Relaxed structures: I41/amd HfSiO4(101) on R-3m CsICl2(11-20)

3 cells of HfSiO4(101) on 2 of CsICl2(11-20), with [10-1] along [1-102]; the film is strained by +1.1% and +0.1% in the plane and −0.3% along its normal. The learned potential PET-MAD placed the film on the substrate, for up to three pairs of terminations. DFT then relaxed up to 6 Å on each side of the interface, with the rest of the substrate held and the rest of the film rigid, and the same atoms of each slab alone.

The interface (24 Cl, 12 Cs, 30 Hf, 12 I, 120 O and 30 Si atoms), relaxed in r2SCAN+rVV10:
228
Lattice="3.7427 8.1012 0 -7.1444 8.1012 0 0 0 53.76" pbc="T T F"
I -4.431 8.097 7.235
I 1.013 8.097 7.235
Cl -0.897 1.787 7.278
Cl -0.816 6.301 7.281
Cl -2.598 9.888 7.278
Cl -2.517 14.403 7.281
Cs 1.869 4.049 7.585
Cs 0.169 12.15 7.585
Cs -1.71 8.097 10.469
Cs 3.733 8.097 10.469
I -0.855 4.047 10.566
Cl -4.399 5.757 10.56
Cl 1.044 5.757 10.56
Cl -4.457 10.44 10.566
Cl 0.987 10.44 10.566
I -2.556 12.148 10.566
Cl -0.808 1.688 13.679
Cs -3.572 4.051 13.679
Cs 1.871 4.051 13.679
Cl -0.893 6.413 13.679
I -4.423 8.101 13.679
I 1.021 8.101 13.679
Cl -2.509 9.789 13.679
Cl -2.594 14.515 13.679
Cs 0 0 16.797
I -0.85 4.051 16.797
Cl -4.38 5.739 16.797
Cl 1.064 5.739 16.797
Cs -1.701 8.101 16.797
Cl -4.465 10.464 16.797
Cl 0.978 10.464 16.797
I -2.551 12.152 16.797
Cl -0.863 6.518 19.781
Cl -0.678 1.673 19.912
Cs -3.488 3.987 19.942
Cs 1.799 4.075 19.864
I 1.08 8.14 19.88
I -4.426 8.031 20.077
Cl -2.606 9.806 20.086
Cl -2.54 14.343 20.083
Cl -2.156 2.727 23.034
I -1.066 4.874 23.097
Cs 3.525 7.757 23.198
Cl -5.438 10.685 23.408
I -3.196 12.037 23.367
Cl -0.961 13.243 23.365
Cl 0.194 7.413 23.508
Cs -3.021 8.218 23.792
O 2.343 7.392 25.986
O -1.342 9.004 26.022
O -2.449 14.447 25.96
O -0.214 3.596 26.07
O -2.587 4.678 26.064
Hf -4.503 5.226 26.099
Hf 0.402 7.953 26.063
O -3.702 10.046 26.051
Hf -5.639 10.703 26.103
O -3.658 7.096 26.406
O 1.21 9.788 26.412
O -4.779 12.517 26.435
O -6.434 8.915 26.746
Si -1.143 4.7 26.779
O -0.44 6.212 26.807
Si -2.267 10.084 26.786
O -1.586 11.603 26.799
Si -3.382 15.5 26.755
Si -3.695 7.024 28
Si 1.187 9.712 28.002
Si -4.816 12.426 28.024
O -4.404 5.529 28.145
O 0.509 8.208 28.15
O -5.507 10.925 28.163
O -1.207 4.563 28.436
O -2.324 9.952 28.436
O -3.453 15.359 28.404
O -1.147 1.758 28.796
O 1.503 5.465 28.818
O -2.294 7.158 28.802
O -4.515 8.171 28.796
O 0.366 10.859 28.803
O -3.412 12.56 28.817
Hf -0.304 6.514 29.107
Hf -6.312 9.216 29.114
Hf -1.431 11.909 29.125
Hf -1.734 3.424 30.178
Hf -2.87 8.821 30.184
Hf -4.004 14.228 30.183
O 0.268 2.811 30.523
O -3.525 4.504 30.52
O 1.358 7.206 30.527
O -0.867 8.214 30.521
O -4.657 9.903 30.526
O -2 13.617 30.526
O -0.825 5.392 30.782
O -6.835 8.091 30.779
O -1.96 10.792 30.783
Si -4.325 5.684 31.293
O -3.626 7.154 31.281
Si 0.551 8.385 31.293
O 1.251 9.854 31.281
Si -5.459 11.085 31.293
O -4.76 12.554 31.281
O -1.589 3.769 32.412
Si -0.891 5.239 32.4
Si -6.902 7.939 32.4
O -2.723 9.17 32.412
Si -2.025 10.64 32.4
O -3.857 14.571 32.412
O -4.398 5.525 32.907
O 0.479 8.225 32.907
O -5.532 10.926 32.907
O -0.556 0.997 33.204
O 0.52 5.416 33.19
O -1.69 6.397 33.204
O -5.491 8.116 33.19
O -0.614 10.817 33.19
O -2.823 11.798 33.204
Hf -3.474 7.51 33.496
Hf 1.402 10.21 33.496
Hf -4.608 12.911 33.496
Hf -0.049 7.079 34.595
Hf -6.059 9.779 34.595
Hf -1.182 12.48 34.595
O -0.7 2.791 34.887
O -2.908 3.776 34.901
O 1.969 6.477 34.901
O -1.834 8.192 34.887
O -4.041 9.177 34.901
O -2.968 13.593 34.887
O -4.002 6.365 35.185
O 0.875 9.066 35.185
O -5.136 11.766 35.185
Si -1.498 3.95 35.692
O -0.798 5.42 35.68
O -6.809 8.12 35.68
Si -2.631 9.351 35.692
O -1.932 10.82 35.68
Si -3.765 14.752 35.692
Si -4.074 6.205 36.799
O 0.105 7.436 36.811
Si 0.803 8.906 36.799
O -5.905 10.136 36.811
Si -5.208 11.606 36.799
O -1.029 12.837 36.811
O -1.57 3.791 37.306
O -2.704 9.192 37.306
O -3.838 14.593 37.306
O 1.138 4.663 37.603
O -2.663 6.382 37.589
O -4.872 7.364 37.603
O 2.214 9.083 37.589
O 0.004 10.064 37.603
O -3.797 11.783 37.589
Hf -0.646 5.776 37.895
Hf -6.657 8.476 37.895
Hf -1.78 11.177 37.895
Hf -2.097 2.644 38.993
Hf -3.231 8.045 38.993
Hf -4.365 13.446 38.993
O -0.08 2.042 39.3
O 0.994 6.458 39.286
O -1.214 7.443 39.3
O -5.016 9.159 39.286
O -0.14 11.859 39.286
O -2.347 12.844 39.3
O -1.174 4.631 39.584
O -2.308 10.032 39.584
O -3.442 15.433 39.584
O -3.981 6.386 40.079
Si 0.196 7.617 40.091
O 0.896 9.086 40.079
Si -5.814 10.318 40.091
O -5.115 11.787 40.079
Si -0.937 13.018 40.091
O -1.944 3.001 41.21
Si -1.246 4.471 41.197
O -3.078 8.402 41.21
Si -2.38 9.872 41.197
O -4.212 13.803 41.21
Si -3.513 15.273 41.197
O 0.124 7.458 41.704
O -5.887 10.158 41.704
O -1.01 12.859 41.704
O 0.17 4.639 41.964
O -2.05 5.649 41.962
O -5.84 7.34 41.964
O 2.826 8.349 41.962
O -0.963 10.04 41.964
O -3.184 11.05 41.962
Hf -3.841 6.722 42.312
Hf 1.035 9.423 42.312
Hf -4.975 12.123 42.312
Hf -0.388 6.36 43.379
Hf -6.398 9.06 43.379
Hf -1.522 11.761 43.379
O -1.064 1.984 43.668
O 1.583 5.69 43.67
O -2.198 7.384 43.668
O -4.427 8.39 43.67
O 0.45 11.091 43.67
O -3.332 12.785 43.668
O -4.375 5.601 44.088
O 0.502 8.301 44.088
O -5.509 11.001 44.088
O -1.199 4.622 44.322
O -2.333 10.023 44.322
O -3.467 15.424 44.322
Si -1.895 3.109 44.472
Si -3.029 8.51 44.472
Si -4.163 13.911 44.472
O -0.265 6.637 45.691
O -6.276 9.337 45.691
O -1.399 12.038 45.691
Si -4.442 5.457 45.767
Si 0.434 8.158 45.767
Si -5.576 10.858 45.767
O -1.922 3.023 46.051
O -3.056 8.423 46.051
O -4.189 13.824 46.051
Hf -1.093 4.866 46.332
Hf -2.226 10.267 46.332
Hf -3.36 15.668 46.332
O 0.615 3.831 46.496
O -3.004 5.45 46.49
O -5.395 6.531 46.496
O 1.873 8.15 46.49
O -0.519 9.231 46.496
O -4.138 10.85 46.49

The strained slab of I41/amd HfSiO4(101) alone (30 Hf, 120 O and 30 Si atoms), relaxed in r2SCAN+rVV10:
180
Lattice="3.7427 8.1012 0 -7.1444 8.1012 0 0 0 33.6" pbc="T T F"
O -0.169 3.619 6.543
O -2.56 4.694 6.547
O 2.316 7.394 6.547
O -1.303 9.02 6.543
O -3.694 10.095 6.547
O -2.437 14.42 6.543
Hf -4.473 5.279 6.709
Hf 0.404 7.979 6.709
Hf -5.607 10.68 6.709
O -3.64 7.117 6.997
O 1.237 9.818 6.997
O -4.774 12.518 6.997
Si -1.123 4.691 7.281
Si -2.256 10.092 7.281
Si -3.39 15.493 7.281
O -0.424 6.211 7.353
O -6.435 8.912 7.352
O -1.558 11.612 7.353
Si -3.672 7.035 8.578
Si 1.204 9.736 8.578
Si -4.806 12.436 8.578
O -4.368 5.522 8.719
O 0.509 8.222 8.719
O -5.501 10.922 8.719
O -1.196 4.542 8.951
O -2.33 9.943 8.951
O -3.464 15.344 8.951
O -1.141 1.753 9.379
O 1.503 5.458 9.381
O -2.275 7.154 9.379
O -4.507 8.159 9.381
O 0.369 10.859 9.381
O -3.409 12.554 9.379
Hf -0.301 6.491 9.669
Hf -6.312 9.192 9.669
Hf -1.435 11.892 9.669
Hf -1.727 3.423 10.737
Hf -2.861 8.824 10.737
Hf -3.995 14.225 10.737
O 0.276 2.811 11.077
O -3.515 4.501 11.079
O 1.361 7.202 11.079
O -0.858 8.212 11.077
O -4.649 9.902 11.079
O -1.992 13.613 11.077
O -0.82 5.383 11.333
O -6.831 8.084 11.333
O -1.954 10.784 11.333
Si -4.318 5.681 11.848
O -3.619 7.15 11.836
Si 0.558 8.381 11.848
O 1.258 9.85 11.836
Si -5.452 11.082 11.848
O -4.753 12.551 11.836
O -1.582 3.766 12.967
Si -0.884 5.235 12.955
Si -6.894 7.936 12.955
O -2.716 9.166 12.967
Si -2.018 10.636 12.955
O -3.85 14.567 12.967
O -4.391 5.521 13.462
O 0.486 8.222 13.462
O -5.525 10.922 13.462
O 0.527 5.412 13.745
O -5.484 8.113 13.745
O -0.607 10.813 13.745
O -0.548 0.993 13.759
O -1.682 6.394 13.759
O -2.816 11.795 13.759
Hf -3.467 7.506 14.052
Hf 1.41 10.207 14.052
Hf -4.601 12.907 14.052
Hf -0.041 7.075 15.15
Hf -6.052 9.776 15.15
Hf -1.175 12.476 15.15
O -0.693 2.788 15.442
O -1.827 8.189 15.442
O -2.961 13.59 15.442
O -2.9 3.773 15.456
O 1.976 6.473 15.456
O -4.034 9.174 15.456
O -3.995 6.362 15.74
O 0.882 9.062 15.74
O -5.129 11.762 15.74
Si -1.49 3.947 16.247
O -0.791 5.416 16.235
O -6.801 8.116 16.235
Si -2.624 9.348 16.247
O -1.925 10.817 16.235
Si -3.758 14.748 16.247
Si -4.066 6.202 17.354
O 0.112 7.432 17.366
Si 0.81 8.902 17.354
O -5.898 10.133 17.366
Si -5.2 11.603 17.354
O -1.022 12.833 17.366
O -1.563 3.787 17.861
O -2.697 9.188 17.861
O -3.831 14.589 17.861
O -2.656 6.379 18.144
O 2.221 9.079 18.144
O -3.79 11.779 18.144
O 1.146 4.66 18.158
O -4.865 7.36 18.158
O 0.012 10.061 18.158
Hf -0.639 5.772 18.45
Hf -6.649 8.473 18.45
Hf -1.773 11.173 18.45
Hf -2.09 2.641 19.549
Hf -3.224 8.042 19.549
Hf -4.358 13.443 19.549
O 1.001 6.455 19.841
O -5.009 9.155 19.841
O -0.133 11.855 19.841
O -0.072 2.039 19.855
O -1.206 7.44 19.855
O -2.34 12.841 19.855
O -1.167 4.628 20.139
O -2.301 10.029 20.139
O -3.435 15.429 20.139
O -3.974 6.382 20.634
Si 0.204 7.614 20.646
O 0.903 9.083 20.634
Si -5.807 10.314 20.646
O -5.107 11.783 20.634
Si -0.93 13.014 20.646
O -1.936 2.998 21.765
Si -1.238 4.468 21.752
O -3.07 8.399 21.765
Si -2.372 9.869 21.752
O -4.204 13.8 21.765
Si -3.506 15.269 21.752
O 0.131 7.454 22.259
O -5.879 10.155 22.259
O -1.003 12.855 22.259
O 0.178 4.636 22.519
O -2.043 5.646 22.517
O -5.833 7.336 22.519
O 2.833 8.346 22.517
O -0.956 10.037 22.519
O -3.177 11.046 22.517
Hf -3.834 6.719 22.867
Hf 1.043 9.419 22.867
Hf -4.968 12.12 22.867
Hf -0.381 6.357 23.934
Hf -6.391 9.057 23.934
Hf -1.514 11.757 23.934
O -1.057 1.98 24.223
O 1.591 5.686 24.225
O -2.191 7.381 24.223
O -4.42 8.387 24.225
O 0.457 11.087 24.225
O -3.324 12.782 24.223
O -4.368 5.597 24.643
O 0.509 8.297 24.643
O -5.502 10.998 24.643
O -1.192 4.618 24.877
O -2.326 10.019 24.877
O -3.46 15.42 24.877
Si -1.888 3.106 25.027
Si -3.021 8.506 25.027
Si -4.155 13.907 25.027
O -0.258 6.633 26.246
O -6.269 9.334 26.246
O -1.392 12.034 26.246
Si -4.435 5.454 26.321
Si 0.442 8.154 26.321
Si -5.569 10.855 26.321
O -1.914 3.019 26.606
O -3.048 8.42 26.606
O -4.182 13.821 26.606
Hf -1.085 4.862 26.887
Hf -2.219 10.263 26.887
Hf -3.353 15.664 26.887
O -2.997 5.446 27.045
O 1.88 8.146 27.045
O -4.131 10.847 27.045
O 0.623 3.827 27.051
O -5.388 6.527 27.051
O -0.511 9.228 27.051
